Relaxed crystal structures

LaAs (Fm-3m), relaxed in PBE:
{"group": "Fm-3m", "cell": {"a": 6.194}, "sites": [["La", "4a", 0, 0, 0], ["As", "4b", 0.5, 0.5, 0.5]]}

LaSe (Fm-3m), relaxed in PBE:
{"group": "Fm-3m", "cell": {"a": 6.106}, "sites": [["La", "4a", 0, 0, 0], ["Se", "4b", 0.5, 0.5, 0.5]]}

La2Sb (I4/mmm), relaxed in PBE:
{"group": "I4/mmm", "cell": {"a": 4.656, "c": 18.232}, "sites": [["La", "4c", 0, 0.5, 0], ["La", "4e", 0, 0, 0.321], ["Sb", "4e", 0, 0, 0.1378]]}

BaLa4Sb2 (P4/mmm), relaxed in PBE:
{"group": "P4/mmm", "cell": {"a": 4.633, "c": 12.1}, "sites": [["La", "2f", 0, 0.5, 0], ["La", "2h", 0.5, 0.5, 0.2681], ["Sb", "2g", 0, 0, 0.2063], ["Ba", "1b", 0, 0, 0.5]]}

CsLa4Sb2 (P4/mmm), relaxed in PBE:
{"group": "P4/mmm", "cell": {"a": 4.658, "c": 13.201}, "sites": [["La", "2f", 0, 0.5, 0], ["La", "2h", 0.5, 0.5, 0.2369], ["Sb", "2g", 0, 0, 0.1903], ["Cs", "1b", 0, 0, 0.5]]}

CsLa8Sb4 (P4/mmm), no spin, relaxed in PBE:
{"group": "P4/mmm", "cell": {"a": 6.519, "c": 13.328}, "sites": [["La", "4j", 0.251, 0.251, 0], ["La", "4i", 0, 0.5, 0.2384], ["Sb", "2g", 0, 0, 0.1892], ["Sb", "2h", 0.5, 0.5, 0.1892], ["Cs", "1b", 0, 0, 0.5]]}

La2Bi (I4/mmm), relaxed in PBE:
{"group": "I4/mmm", "cell": {"a": 4.716, "c": 18.587}, "sites": [["La", "4c", 0, 0.5, 0], ["La", "4e", 0, 0, 0.3211], ["Bi", "4e", 0, 0, 0.1384]]}

CsLa6Bi3 (I4/mmm), relaxed in PBE:
{"group": "I4/mmm", "cell": {"a": 4.733, "c": 72.961}, "sites": [["La", "4c", 0, 0.5, 0], ["Bi", "4e", 0, 0, 0.0352], ["La", "4e", 0, 0, 0.4546], ["La", "4e", 0, 0, 0.0817], ["Bi", "4e", 0, 0, 0.4083], ["La", "8g", 0, 0.5, 0.1271], ["Bi", "4e", 0, 0, 0.3377], ["La", "4e", 0, 0, 0.1699], ["Cs", "4e", 0, 0, 0.2814]]}

CsLa3SbTe (I4/mmm), relaxed in PBE:
{"group": "I4/mmm", "cell": {"a": 4.582, "c": 50.631}, "sites": [["La", "4c", 0, 0.5, 0], ["Sb", "4e", 0, 0, 0.0503], ["La", "4e", 0, 0, 0.4348], ["La", "4e", 0, 0, 0.1156], ["Te", "4e", 0, 0, 0.3704], ["Cs", "4e", 0, 0, 0.2959]]}

La3Si2 (P4/mbm), relaxed in PBE:
{"group": "P4/mbm", "cell": {"a": 7.933, "c": 4.443}, "sites": [["La", "2a", 0, 0, 0], ["La", "4h", 0.1761, 0.6761, 0.5], ["Si", "4g", 0.3908, 0.8908, 0]]}

CsLa3SbTe (Immm), no spin, relaxed in PBE:
{"group": "Immm", "cell": {"a": 4.549, "b": 4.599, "c": 48.634}, "sites": [["La", "2b", 0, 0.5, 0.5], ["La", "2d", 0.5, 0, 0.5], ["Sb", "4i", 0, 0, 0.0522], ["La", "4i", 0, 0, 0.4316], ["La", "4i", 0, 0, 0.1198], ["Te", "4i", 0, 0, 0.3639], ["Cs", "4j", 0.5, 0, 0.297]]}

CsLa2Bi (I4/mmm), no spin, relaxed in PBE:
{"group": "I4/mmm", "cell": {"a": 4.752, "c": 35.731}, "sites": [["La", "4c", 0, 0.5, 0], ["Bi", "4e", 0, 0, 0.0723], ["La", "4e", 0, 0, 0.4123], ["Cs", "4e", 0, 0, 0.186]]}
